Relaxed surfaces of SrSn3 (R-3m)

Miller indices refer to the conventional cell with roughly a = 6.9 Å, c = 33.0 Å. A slab's termination, or an adsorbate's site, needn't be the most stable one. Unless it was free, the lattice is the bulk crystal's, which may come from another functional.

A (0001) slab (12 Sn and 4 Sr atoms), relaxed in PBEsol:
16
Lattice="6.8641 0 0 -3.4321 5.9445 0 0 0 23.6232" pbc="T T F"
Sr 0 3.963 7.603
Sn 1.604 0.926 7.762
Sn 5.26 0.926 7.762
Sn 3.432 4.093 7.762
Sn 3.432 0.244 10.22
Sn 1.927 2.85 10.22
Sn 4.937 2.85 10.22
Sr 0 0 10.845
Sr 0 3.963 12.778
Sn 1.927 1.113 13.403
Sn 4.937 1.113 13.403
Sn 3.432 3.719 13.403
Sn -1.604 3.037 15.861
Sn 1.604 3.037 15.861
Sn 0 5.815 15.861
Sr 0 0 16.02

A (0001) slab with Sn8 beyond the crystal's formula (38 Sn and 10 Sr atoms), relaxed in PBEsol:
48
Lattice="6.8641 0 0 0 11.889 0 0 0 29.2079" pbc="T T F"
Sn 1.539 0.933 7.779
Sn 5.325 0.933 7.779
Sn 0 10.039 7.831
Sn 3.432 10.413 7.761
Sn 3.432 4.285 7.88
Sn 1.918 7.017 7.865
Sn 4.946 7.017 7.865
Sr 0 4.013 8.003
Sn 1.692 10.901 10.34
Sn 5.173 10.901 10.34
Sn 3.432 7.909 10.391
Sn 0 1.622 10.495
Sr 3.432 1.981 10.525
Sn 1.952 5.13 10.533
Sn 4.912 5.13 10.533
Sr 0 7.935 10.579
Sr 0 3.938 13.049
Sr 3.432 9.902 13.127
Sn 1.772 0.982 13.323
Sn 5.092 0.982 13.323
Sn 1.686 6.968 13.349
Sn 5.178 6.968 13.349
Sn 0 9.888 13.307
Sn 3.432 3.91 13.361
Sn 0 5.997 15.847
Sn 3.432 0.02 15.901
Sn 1.746 2.939 15.859
Sn 5.118 2.939 15.859
Sn 1.66 8.926 15.885
Sn 5.204 8.926 15.885
Sr 0 0.006 16.081
Sr 3.432 5.97 16.159
Sr 3.432 1.972 18.629
Sn 1.48 4.778 18.674
Sn 5.384 4.778 18.674
Sr 0 7.927 18.682
Sn 3.432 8.285 18.713
Sn 0 1.999 18.817
Sn 1.74 10.896 18.868
Sn 5.124 10.896 18.868
Sr 3.432 5.894 21.205
Sn 1.514 2.891 21.343
Sn 5.35 2.891 21.343
Sn 0 5.623 21.328
Sn 1.893 8.974 21.429
Sn 4.971 8.974 21.429
Sn 0 11.384 21.446
Sn 3.432 11.757 21.377

A (0001) slab with Sn6 beyond the crystal's formula (48 Sn and 14 Sr atoms), relaxed in PBEsol:
62
Lattice="6.8641 0 0 0 11.889 0 0 0 34.9001" pbc="T T F"
Sr 0 0.012 7.713
Sn 1.551 3.135 7.995
Sn 5.313 3.135 7.995
Sn 0 5.751 8.023
Sn 1.926 8.989 8.039
Sn 4.939 8.989 8.039
Sn 3.432 11.645 7.982
Sn 1.832 5.004 10.416
Sn 5.032 5.004 10.416
Sn 0 2.006 10.499
Sn 3.432 7.815 10.479
Sn 1.701 10.925 10.549
Sn 5.163 10.925 10.549
Sr 3.432 1.981 10.681
Sr 0 7.924 10.689
Sr 0 3.978 13.345
Sn 1.655 0.973 13.366
Sn 5.209 0.973 13.366
Sn 3.432 4.038 13.365
Sn 1.791 6.899 13.368
Sn 5.073 6.899 13.368
Sr 3.432 9.918 13.413
Sn 0 10.001 13.35
Sn 3.432 0.256 16.031
Sn 1.906 2.875 16.014
Sn 4.959 2.875 16.014
Sn 0 6.153 16.015
Sn 1.509 8.79 16.028
Sn 5.355 8.79 16.028
Sr 0 0.001 16.255
Sr 3.432 5.943 16.288
Sr 0 3.962 18.645
Sr 3.432 9.909 18.612
Sn 1.906 1.088 18.886
Sn 4.959 1.088 18.886
Sn 3.432 3.707 18.869
Sn 1.509 7.062 18.873
Sn 5.355 7.062 18.873
Sn 0 9.699 18.885
Sn 1.655 2.99 21.534
Sn 5.209 2.99 21.534
Sn 0 5.851 21.55
Sr 3.432 5.934 21.487
Sn 1.791 8.953 21.532
Sn 5.073 8.953 21.532
Sn 3.432 11.814 21.535
Sr 0 11.874 21.556
Sr 3.432 1.982 24.219
Sr 0 7.928 24.211
Sn 0 1.957 24.401
Sn 1.701 4.927 24.351
Sn 5.163 4.927 24.351
Sn 3.432 8.037 24.421
Sn 1.832 10.848 24.484
Sn 5.032 10.848 24.484
Sn 1.551 0.828 26.906
Sn 5.313 0.828 26.906
Sn 3.432 4.207 26.918
Sn 1.926 6.863 26.861
Sn 4.939 6.863 26.861
Sn 0 10.101 26.877
Sr 0 3.951 27.187

A (0001) slab with SnSr beyond the crystal's formula (46 Sn and 16 Sr atoms), relaxed in PBEsol:
62
Lattice="6.8641 0 0 0 11.889 0 0 0 34.5683" pbc="T T F"
Sr 6.74 3.98 7.645
Sn 1.626 0.926 7.735
Sr 3.495 9.857 7.708
Sn 5.317 0.894 7.75
Sn 3.301 4.084 7.764
Sn 1.845 6.79 7.827
Sn 0.052 10.05 7.847
Sn 4.905 2.85 10.219
Sn 1.901 2.878 10.214
Sn 0.076 6.243 10.202
Sn 3.428 0.237 10.268
Sn 1.601 8.82 10.282
Sn 5.463 8.83 10.314
Sr 3.556 5.978 10.718
Sr 0.015 0.054 10.806
Sr 0.018 3.977 12.857
Sr 3.458 9.928 12.923
Sn 1.517 7.044 13.231
Sn 1.959 1.13 13.281
Sn 4.95 1.145 13.292
Sn 3.437 3.754 13.265
Sn 5.366 7.066 13.317
Sn 0.019 9.657 13.253
Sr 0.012 0.003 15.87
Sn 1.689 3.004 15.88
Sn 5.164 2.993 15.863
Sn 0.009 5.896 15.874
Sr 3.434 5.951 15.903
Sn 5.141 8.926 15.863
Sn 1.818 8.967 15.904
Sn 3.442 11.881 15.869
Sr 3.42 1.979 18.699
Sn 6.854 1.99 18.699
Sn 1.614 4.903 18.664
Sn 5.155 4.945 18.705
Sr 6.862 7.92 18.666
Sn 3.423 7.975 18.694
Sn 1.743 10.867 18.689
Sn 5.132 10.878 18.705
Sn 5.347 0.837 21.276
Sn 1.473 0.851 21.287
Sn 3.413 4.214 21.315
Sn 1.915 6.826 21.337
Sn 4.931 6.805 21.251
Sn 6.859 10.117 21.303
Sr 6.838 3.942 21.645
Sr 3.414 9.893 21.711
Sr 3.417 1.927 23.762
Sr 6.74 7.893 23.851
Sn 0.004 1.745 24.3
Sn 4.834 5.04 24.254
Sn 1.831 5.051 24.287
Sn 5.391 11.021 24.349
Sn 3.356 7.628 24.366
Sn 1.531 10.992 24.354
Sn 3.38 3.82 26.721
Sn 1.587 7.08 26.742
Sn 1.806 1.055 26.833
Sn 4.98 1.088 26.818
Sn 0.131 9.786 26.804
Sr 6.802 4.014 26.86
Sr 3.556 9.89 26.923
